Relaxed structures: Ba2CdSb2

Films of Ba2CdSb2 with (100) faces were cut to different thicknesses. Each has the bulk's composition, and bare surfaces. Indices refer to the conventional cell of the ordered crystal (Cmc21). The in-plane lattice was held at the bulk's, and all atoms relaxed.

The (100) surface of Ba2CdSb2 (Cmc21), 4.9 Å film, relaxed in HSE06:
20
Lattice="8.5028 0 0 0 18.3967 0 0 0 15.4281" pbc="T T F"
Ba 4.579 7.405 4.025
Ba 0.328 10.991 4.025
Sb 1.63 8.133 5.168
Sb 5.882 10.263 5.168
Cd 7.426 7.991 5.942
Cd 3.174 10.406 5.942
Sb 6.348 5.394 5.959
Sb 2.096 13.003 5.959
Ba 1.144 5.014 6.474
Ba 5.396 13.383 6.474
Ba 5.396 4.184 8.955
Ba 1.144 14.212 8.955
Cd 3.174 1.208 9.486
Sb 2.096 3.805 9.469
Sb 6.348 14.592 9.469
Cd 7.426 17.189 9.486
Sb 5.882 1.065 10.26
Sb 1.63 17.332 10.26
Ba 0.328 1.793 11.403
Ba 4.579 16.604 11.403

The (100) surface of Ba2CdSb2 (Cmc21), 4.9 Å film, relaxed in PBEsol:
20
Lattice="8.344 0 0 0 18.0892 0 0 0 15.4281" pbc="T T F"
Ba 4.493 7.326 4.096
Ba 0.321 10.763 4.096
Sb 1.62 7.986 5.35
Sb 5.792 10.103 5.35
Sb 6.2 5.232 5.945
Sb 2.028 12.857 5.945
Cd 7.278 7.798 6.027
Cd 3.106 10.292 6.027
Ba 1.141 4.85 6.449
Ba 5.313 13.24 6.449
Ba 5.313 4.195 8.979
Ba 1.141 13.894 8.979
Cd 3.106 1.247 9.401
Cd 7.278 16.842 9.401
Sb 2.028 3.813 9.483
Sb 6.2 14.277 9.483
Sb 5.792 1.059 10.079
Sb 1.62 17.03 10.079
Ba 0.321 1.719 11.332
Ba 4.493 16.371 11.332

The (100) surface of Ba2CdSb2 (Cmc21), 4.9 Å film, relaxed in r2SCAN:
20
Lattice="8.4965 0 0 0 18.4416 0 0 0 15.4281" pbc="T T F"
Ba 4.579 7.431 4.004
Ba 0.331 11.011 4.004
Sb 1.633 8.153 5.18
Sb 5.882 10.288 5.18
Cd 7.42 7.997 5.92
Cd 3.172 10.444 5.92
Sb 6.329 5.409 5.96
Sb 2.081 13.032 5.96
Ba 1.15 5.017 6.459
Ba 5.398 13.424 6.459
Ba 5.398 4.204 8.969
Ba 1.15 14.238 8.969
Cd 3.172 1.223 9.508
Sb 2.081 3.811 9.468
Sb 6.329 14.63 9.468
Cd 7.42 17.218 9.508
Sb 5.882 1.067 10.248
Sb 1.633 17.374 10.248
Ba 0.331 1.79 11.424
Ba 4.579 16.651 11.424

The (100) surface of Ba2CdSb2 (Cmc21), 7.3 Å film, relaxed in HSE06:
30
Lattice="8.5028 0 0 0 18.3967 0 0 0 17.8562" pbc="T T F"
Cd 3.119 1.044 6.344
Sb 6.67 6.49 6.277
Sb 2.419 11.906 6.277
Cd 7.37 17.353 6.344
Sb 5.923 1.36 6.369
Sb 1.672 17.037 6.369
Ba 1.16 5.002 6.632
Ba 5.411 13.395 6.632
Ba 4.249 8.813 6.711
Ba 8.5 9.584 6.711
Ba 8.475 0.637 8.928
Sb 2.317 2.896 8.928
Ba 5.528 3.82 8.928
Cd 7.232 7.074 8.928
Sb 1.839 7.622 8.928
Sb 6.09 10.775 8.928
Cd 2.98 11.322 8.928
Ba 1.277 14.577 8.928
Sb 6.568 15.501 8.928
Ba 4.223 17.76 8.928
Ba 4.249 8.813 11.145
Ba 8.5 9.584 11.145
Ba 1.16 5.002 11.224
Ba 5.411 13.395 11.224
Cd 3.119 1.044 11.512
Sb 5.923 1.36 11.487
Sb 1.672 17.037 11.487
Cd 7.37 17.353 11.512
Sb 6.67 6.49 11.579
Sb 2.419 11.906 11.579

The (100) surface of Ba2CdSb2 (Cmc21), 7.3 Å film, relaxed in PBEsol:
30
Lattice="8.344 0 0 0 18.0892 0 0 0 17.8562" pbc="T T F"
Sb 6.478 6.352 6.306
Sb 2.306 11.737 6.306
Sb 5.918 1.319 6.414
Sb 1.746 16.77 6.414
Cd 3.102 1.143 6.491
Cd 7.274 16.946 6.491
Ba 1.101 4.889 6.627
Ba 5.273 13.2 6.627
Ba 4.091 8.659 6.717
Ba 8.263 9.43 6.717
Ba 0.039 0.646 8.928
Sb 2.34 2.899 8.928
Ba 5.511 3.764 8.928
Cd 7.035 7.003 8.928
Sb 1.722 7.495 8.928
Sb 5.894 10.594 8.928
Cd 2.863 11.086 8.928
Ba 1.339 14.325 8.928
Sb 6.512 15.19 8.928
Ba 4.211 17.443 8.928
Ba 4.091 8.659 11.14
Ba 8.263 9.43 11.14
Ba 1.101 4.889 11.229
Ba 5.273 13.2 11.229
Cd 3.102 1.143 11.365
Sb 5.918 1.319 11.442
Sb 1.746 16.77 11.442
Cd 7.274 16.946 11.365
Sb 6.478 6.352 11.55
Sb 2.306 11.737 11.55

The (100) surface of Ba2CdSb2 (Cmc21), 7.3 Å film, relaxed in r2SCAN:
30
Lattice="8.4965 0 0 0 18.4416 0 0 0 17.8562" pbc="T T F"
Sb 6.645 6.49 6.287
Sb 2.397 11.952 6.287
Cd 3.115 1.08 6.395
Sb 5.933 1.346 6.367
Sb 1.685 17.096 6.367
Cd 7.364 17.361 6.395
Ba 1.153 4.978 6.597
Ba 5.401 13.463 6.597
Ba 4.235 8.841 6.732
Ba 8.483 9.601 6.732
Ba 8.467 0.646 8.928
Sb 2.318 2.907 8.928
Ba 5.532 3.831 8.928
Cd 7.267 7.035 8.928
Sb 1.833 7.59 8.928
Sb 6.081 10.852 8.928
Cd 3.019 11.407 8.928
Ba 1.284 14.611 8.928
Sb 6.566 15.534 8.928
Ba 4.219 17.795 8.928
Ba 4.235 8.841 11.124
Ba 8.483 9.601 11.124
Ba 1.153 4.978 11.26
Ba 5.401 13.463 11.26
Cd 3.115 1.08 11.462
Sb 5.933 1.346 11.489
Sb 1.685 17.096 11.489
Cd 7.364 17.361 11.462
Sb 6.645 6.49 11.569
Sb 2.397 11.952 11.569

The (100) surface of Ba2CdSb2 (Cmc21), 9.7 Å film, relaxed in HSE06:
40
Lattice="8.5028 0 0 0 18.3967 0 0 0 20.2843" pbc="T T F"
Sb 6.564 6.419 6.212
Sb 2.313 11.977 6.212
Ba 4.139 8.782 6.359
Ba 8.39 9.614 6.359
Sb 6.058 1.212 6.644
Sb 1.807 17.185 6.644
Cd 3.212 1.223 6.752
Ba 1.1 5.158 6.757
Ba 5.352 13.239 6.757
Cd 7.463 17.173 6.752
Ba 5.626 3.921 8.669
Sb 1.737 7.944 8.674
Sb 5.988 10.453 8.674
Ba 1.375 14.476 8.669
Cd 7.163 7.462 8.778
Cd 2.911 10.935 8.778
Sb 2.365 3.079 9.009
Sb 6.616 15.318 9.009
Ba 0.038 0.702 9.188
Ba 4.29 17.695 9.188
Ba 4.29 8.497 11.096
Ba 0.038 9.9 11.096
Sb 6.616 6.12 11.275
Sb 2.365 12.277 11.275
Cd 2.911 1.736 11.506
Cd 7.163 16.661 11.506
Sb 5.988 1.254 11.61
Ba 1.375 5.278 11.615
Ba 5.626 13.119 11.615
Sb 1.737 17.142 11.61
Ba 5.352 4.041 13.527
Cd 7.463 7.975 13.532
Cd 3.212 10.422 13.532
Ba 1.1 14.356 13.527
Sb 1.807 7.986 13.64
Sb 6.058 10.41 13.64
Ba 8.39 0.416 13.926
Ba 4.139 17.981 13.926
Sb 2.313 2.779 14.073
Sb 6.564 15.618 14.073

The (100) surface of Ba2CdSb2 (Cmc21), 9.7 Å film, relaxed in PBEsol:
40
Lattice="8.344 0 0 0 18.0892 0 0 0 20.2843" pbc="T T F"
Sb 6.424 6.288 6.239
Sb 2.252 11.801 6.239
Ba 4.039 8.642 6.372
Ba 8.211 9.448 6.372
Sb 5.964 1.185 6.677
Sb 1.792 16.905 6.677
Cd 3.138 1.264 6.845
Ba 1.107 5.055 6.77
Ba 5.279 13.034 6.77
Cd 7.31 16.825 6.845
Ba 5.552 3.858 8.68
Sb 1.697 7.804 8.692
Sb 5.869 10.285 8.692
Ba 1.38 14.231 8.68
Cd 7.011 7.366 8.774
Cd 2.839 10.724 8.774
Sb 2.325 3.054 9.056
Sb 6.497 15.035 9.056
Ba 0.035 0.691 9.204
Ba 4.207 17.398 9.204
Ba 4.207 8.354 11.081
Ba 0.035 9.735 11.081
Sb 6.497 5.99 11.228
Sb 2.325 12.099 11.228
Cd 2.839 1.679 11.51
Cd 7.011 16.41 11.51
Sb 5.869 1.241 11.593
Ba 1.38 5.187 11.604
Ba 5.552 12.902 11.604
Sb 1.697 16.849 11.593
Cd 7.31 7.781 13.439
Cd 3.138 10.308 13.439
Ba 5.279 3.989 13.514
Ba 1.107 14.1 13.514
Sb 1.792 7.86 13.607
Sb 5.964 10.229 13.607
Ba 8.211 0.403 13.913
Ba 4.039 17.686 13.913
Sb 2.252 2.756 14.046
Sb 6.424 15.333 14.046

The (100) surface of Ba2CdSb2 (Cmc21), 9.7 Å film, relaxed in r2SCAN:
40
Lattice="8.4965 0 0 0 18.4416 0 0 0 20.2843" pbc="T T F"
Sb 6.544 6.418 6.206
Sb 2.296 12.024 6.206
Ba 4.131 8.808 6.346
Ba 8.379 9.634 6.346
Sb 6.06 1.204 6.637
Sb 1.811 17.237 6.637
Ba 1.108 5.139 6.723
Ba 5.356 13.303 6.723
Cd 3.212 1.235 6.779
Cd 7.46 17.207 6.779
Ba 5.629 3.922 8.67
Sb 1.736 7.943 8.658
Sb 5.984 10.499 8.658
Ba 1.381 14.52 8.67
Cd 7.161 7.468 8.761
Cd 2.913 10.973 8.761
Sb 2.356 3.084 9.021
Sb 6.605 15.357 9.021
Ba 0.037 0.693 9.206
Ba 4.285 17.749 9.206
Ba 4.285 8.528 11.078
Ba 0.037 9.913 11.078
Sb 6.605 6.136 11.263
Sb 2.356 12.305 11.263
Cd 2.913 1.752 11.523
Cd 7.161 16.689 11.523
Sb 5.984 1.278 11.626
Ba 1.381 5.299 11.614
Ba 5.629 13.143 11.614
Sb 1.736 17.163 11.626
Cd 7.46 7.986 13.505
Cd 3.212 10.456 13.505
Ba 5.356 4.082 13.562
Sb 1.811 8.017 13.648
Sb 6.06 10.425 13.648
Ba 1.108 14.36 13.562
Ba 8.379 0.413 13.938
Ba 4.131 18.029 13.938
Sb 2.296 2.803 14.078
Sb 6.544 15.639 14.078
